Relaxed structures: Fm-3m ScSe(100) on P63cm YInO3(10-10)

10 cells of ScSe(100) on 2 of YInO3(10-10), with [021] along [0001]; the film is strained by +2.9% and +0.5% in the plane and −0.3% along its normal. The learned potential PET-MAD placed the film on the substrate, for up to three pairs of terminations. DFT then relaxed up to 6 Å on each side of the interface, with the rest of the substrate held and the rest of the film rigid, and the same atoms of each slab alone.

The interface (In48O144Sc50Se50Y48), relaxed in r2SCAN+rVV10:
340
Lattice="0 12.2627 0 -12.5506 0 0 0 0 48" pbc="T T F"
O -7.323 4.878 7.109
O -1.047 4.878 7.109
O -11.502 11.01 7.108
O -5.227 11.01 7.108
O -9.629 3.334 7.181
O -3.354 3.334 7.181
O -9.193 9.468 7.178
O -2.917 9.468 7.178
In -7.579 2.863 7.327
In -1.304 2.863 7.327
In -11.244 8.996 7.328
In -4.969 8.996 7.328
O -7.597 0.848 7.369
O -1.322 0.848 7.369
Y -9.419 5.629 7.423
Y -3.144 5.629 7.423
O -11.224 6.981 7.368
O -4.949 6.981 7.368
Y -9.405 11.763 7.424
Y -3.13 11.763 7.424
O -10.54 0.744 8.864
O -4.265 0.744 8.864
O -8.284 6.876 8.862
O -2.009 6.876 8.862
In -10.526 2.843 8.982
In -4.251 2.843 8.982
O -6.311 3.187 9.043
O -0.036 3.187 9.043
Y -6.281 5.746 8.97
Y -0.006 5.746 8.97
In -8.299 8.974 8.98
In -2.023 8.974 8.98
O -12.514 9.319 9.044
O -6.239 9.319 9.044
Y -12.545 11.876 8.97
Y -6.27 11.876 8.97
O -10.403 4.976 9.245
O -4.128 4.976 9.245
O -8.422 11.107 9.244
O -2.147 11.107 9.244
O -7.14 0.811 10.846
O -0.865 0.811 10.846
O -9.449 2.491 10.811
O -3.173 2.491 10.811
O -7.489 4.984 10.825
O -1.214 4.984 10.825
O -11.685 6.943 10.845
O -5.41 6.943 10.845
O -9.374 8.622 10.81
O -3.099 8.622 10.81
O -11.335 11.115 10.826
O -5.06 11.115 10.826
Y -9.41 0.08 10.877
Y -3.134 0.08 10.877
In -7.345 2.884 10.855
In -1.069 2.884 10.855
Y -9.416 6.211 10.877
Y -3.14 6.211 10.877
In -11.48 9.016 10.855
In -5.205 9.016 10.855
O -10.372 4.981 12.5
O -4.097 4.981 12.5
O -8.454 11.112 12.5
O -2.179 11.112 12.5
In -10.459 2.879 12.651
In -4.184 2.879 12.651
O -6.275 3.226 12.65
O 0 3.226 12.65
Y -6.275 5.758 12.65
Y 0 5.758 12.65
In -8.367 9.011 12.651
In -2.092 9.011 12.651
O -6.275 9.357 12.65
O 0 9.357 12.65
Y -6.275 11.889 12.65
Y 0 11.889 12.65
O -10.551 0.8 12.809
O -4.275 0.8 12.809
O -8.275 6.931 12.809
O -2 6.931 12.809
O -7.413 0.8 14.303
O -1.138 0.8 14.303
O -11.413 6.931 14.303
O -5.138 6.931 14.303
In -7.321 2.879 14.462
In -1.046 2.879 14.462
O -9.413 3.226 14.462
O -3.138 3.226 14.462
Y -9.413 5.758 14.462
Y -3.138 5.758 14.462
In -11.505 9.011 14.462
In -5.229 9.011 14.462
O -9.413 9.357 14.462
O -3.138 9.357 14.462
Y -9.413 11.889 14.462
Y -3.138 11.889 14.462
O -7.234 4.981 14.613
O -0.959 4.981 14.613
O -11.592 11.112 14.613
O -5.316 11.112 14.613
Y -6.275 0.061 16.274
Y 0 0.061 16.274
O -10.275 0.8 16.274
O -4 0.8 16.274
O -6.275 2.484 16.274
O 0 2.484 16.274
In -10.459 2.879 16.274
In -4.183 2.879 16.274
O -10.633 4.981 16.274
O -4.357 4.981 16.274
Y -6.275 6.193 16.274
Y 0 6.193 16.274
O -8.551 6.931 16.274
O -2.275 6.931 16.274
O -6.275 8.615 16.274
O 0 8.615 16.274
In -8.367 9.011 16.274
In -2.092 9.011 16.274
O -8.193 11.112 16.274
O -1.918 11.112 16.274
O -7.234 4.981 17.934
O -0.959 4.981 17.934
O -11.592 11.112 17.934
O -5.316 11.112 17.934
In -7.321 2.879 18.085
In -1.046 2.879 18.085
O -9.413 3.226 18.085
O -3.138 3.226 18.085
Y -9.413 5.758 18.085
Y -3.138 5.758 18.085
In -11.505 9.011 18.085
In -5.229 9.011 18.085
O -9.413 9.357 18.085
O -3.138 9.357 18.085
Y -9.413 11.889 18.085
Y -3.138 11.889 18.085
O -7.413 0.8 18.244
O -1.138 0.8 18.244
O -11.413 6.931 18.244
O -5.138 6.931 18.244
O -10.551 0.8 19.738
O -4.275 0.8 19.738
O -8.275 6.931 19.738
O -2 6.931 19.738
In -10.459 2.879 19.896
In -4.184 2.879 19.896
O -6.275 3.226 19.897
O 0 3.226 19.897
Y -6.275 5.758 19.897
Y 0 5.758 19.897
In -8.367 9.011 19.896
In -2.092 9.011 19.896
O -6.275 9.357 19.897
O 0 9.357 19.897
Y -6.275 11.889 19.897
Y 0 11.889 19.897
O -10.372 4.981 20.047
O -4.097 4.981 20.047
O -8.454 11.112 20.047
O -2.179 11.112 20.047
Y -9.413 0.061 21.708
Y -3.138 0.061 21.708
O -7.138 0.8 21.708
O -0.862 0.8 21.708
O -9.413 2.484 21.708
O -3.138 2.484 21.708
In -7.321 2.879 21.708
In -1.046 2.879 21.708
O -7.495 4.981 21.708
O -1.22 4.981 21.708
Y -9.413 6.193 21.708
Y -3.138 6.193 21.708
O -11.688 6.931 21.708
O -5.413 6.931 21.708
O -9.413 8.615 21.708
O -3.138 8.615 21.708
In -11.505 9.011 21.708
In -5.23 9.011 21.708
O -11.331 11.112 21.708
O -5.056 11.112 21.708
O -10.37 4.951 23.323
O -8.455 11.093 23.34
O -4.065 4.988 23.445
Y -12.514 5.724 23.434
O -2.199 11.103 23.37
Y -0.02 11.868 23.435
O -6.255 3.267 23.485
Y -6.288 5.753 23.506
O -6.258 9.354 23.506
O -0.061 9.351 23.455
Y -6.293 11.875 23.484
O -10.563 0.767 23.613
In -10.501 2.849 23.551
In -4.159 2.881 23.604
O -0.038 3.216 23.576
In -8.383 9.019 23.582
In -2.134 8.985 23.584
O -4.266 0.83 23.67
O -8.271 6.939 23.691
O -2.031 6.888 23.716
O -11.363 6.95 24.999
O -1.147 0.908 25.091
O -7.561 0.752 25.16
In -7.382 2.894 25.233
O -9.464 3.339 25.343
Y -9.461 5.76 25.279
Y -3.076 5.767 25.285
In -11.584 9.013 25.304
O -3.344 9.306 25.273
Y -3.112 11.809 25.253
Y -9.53 11.893 25.265
O -0.893 4.999 25.407
O -5.075 6.78 25.443
O -11.661 11.089 25.377
In -1.029 2.925 25.526
O -3.159 3.366 25.536
O -7.287 5.012 25.454
In -5.415 9.047 25.467
O -9.44 9.467 25.451
O -5.284 11.305 25.511
O -5.928 2.367 26.539
O -0.585 8.401 26.551
O -10.564 0.924 26.665
O -1.811 11.157 26.82
Y -0.072 0.106 26.867
Y -0.084 6.34 26.887
In -7.796 9.145 26.907
Y -6.24 0.271 26.957
Y -6.369 6.116 27.091
O -8.55 7.04 27.061
In -4.13 2.893 27.35
O -10.671 5.517 27.287
In -2.401 9.218 27.333
In -9.818 2.687 27.409
O -0.529 2.255 27.623
O -2.017 5.773 27.817
O -7.937 11.263 27.767
O -4.15 0.789 27.86
O -5.109 4.627 28.084
O -6.415 7.988 28.257
Sc -9.687 6.545 28.548
Sc -0.393 2.163 29.525
Sc -1.838 5.667 29.671
Sc -8.052 11.546 29.686
Sc -4.067 0.602 29.784
Se -6.694 1.814 29.944
Se -9.284 9.087 29.924
Se -10.527 0.587 29.977
Se -2.868 3.123 30.018
Sc -5.336 4.369 29.99
Se -7.813 5.462 30.048
Se -0.403 8.019 29.981
Se -5.403 10.534 30.023
Se -1.551 11.755 29.966
Se -11.695 4.465 30.069
Sc -6.572 8.099 30.096
Sc -9.226 3.009 30.21
Se -4.166 6.851 30.195
Sc -2.92 9.259 30.193
Sc -11.733 10.406 30.301
Sc -10.437 0.664 32.706
Se -4.141 0.692 32.712
Sc -6.789 1.893 32.715
Se -0.403 1.909 32.698
Sc -11.582 4.323 32.741
Se -1.636 5.564 32.725
Sc -0.409 8.052 32.725
Sc -9.289 9.245 32.747
Se -7.93 11.649 32.678
Sc -1.558 11.641 32.718
Se -9.195 3.079 32.83
Sc -2.904 3.139 32.846
Se -5.413 4.33 32.764
Sc -7.97 5.474 32.795
Se -10.431 6.786 32.757
Sc -4.11 6.866 32.844
Se -6.692 8.019 32.817
Se -2.877 9.279 32.829
Sc -5.335 10.482 32.785
Se -11.681 10.474 32.856
Se -10.433 0.663 35.483
Sc -4.158 0.663 35.483
Se -6.668 1.889 35.483
Sc -0.393 1.889 35.483
Sc -9.178 3.115 35.483
Se -2.903 3.115 35.483
Se -11.688 4.342 35.483
Sc -5.413 4.342 35.483
Se -7.923 5.568 35.483
Sc -1.648 5.568 35.483
Sc -10.433 6.794 35.483
Se -4.158 6.794 35.483
Sc -6.668 8.02 35.483
Se -0.393 8.02 35.483
Se -9.178 9.247 35.483
Sc -2.903 9.247 35.483
Sc -11.688 10.473 35.483
Se -5.413 10.473 35.483
Sc -7.923 11.699 35.483
Se -1.648 11.699 35.483
Se -4.156 0.657 38.121
Se -0.39 1.883 38.121
Se -9.176 3.109 38.121
Se -5.411 4.336 38.121
Se -1.645 5.562 38.121
Se -10.431 6.788 38.121
Se -6.666 8.015 38.121
Se -2.901 9.241 38.121
Se -11.686 10.467 38.121
Se -7.921 11.693 38.121
Sc -10.427 0.656 38.24
Sc -6.662 1.883 38.24
Sc -2.897 3.109 38.24
Sc -11.682 4.335 38.24
Sc -7.917 5.561 38.24
Sc -4.152 6.788 38.24
Sc -0.387 8.014 38.24
Sc -9.172 9.24 38.24
Sc -5.407 10.467 38.24
Sc -1.642 11.693 38.24
Sc -4.15 0.656 40.682
Sc -0.385 1.882 40.682
Sc -9.17 3.109 40.682
Sc -5.405 4.335 40.682
Sc -1.64 5.561 40.682
Sc -10.425 6.787 40.682
Sc -6.66 8.014 40.682
Sc -2.895 9.24 40.682
Sc -11.68 10.466 40.682
Sc -7.915 11.693 40.682
Se -10.426 0.656 41.011
Se -6.661 1.882 41.011
Se -2.896 3.109 41.011
Se -11.681 4.335 41.011
Se -7.916 5.561 41.011
Se -4.151 6.787 41.011
Se -0.385 8.014 41.011
Se -9.171 9.24 41.011
Se -5.406 10.466 41.011
Se -1.64 11.693 41.011
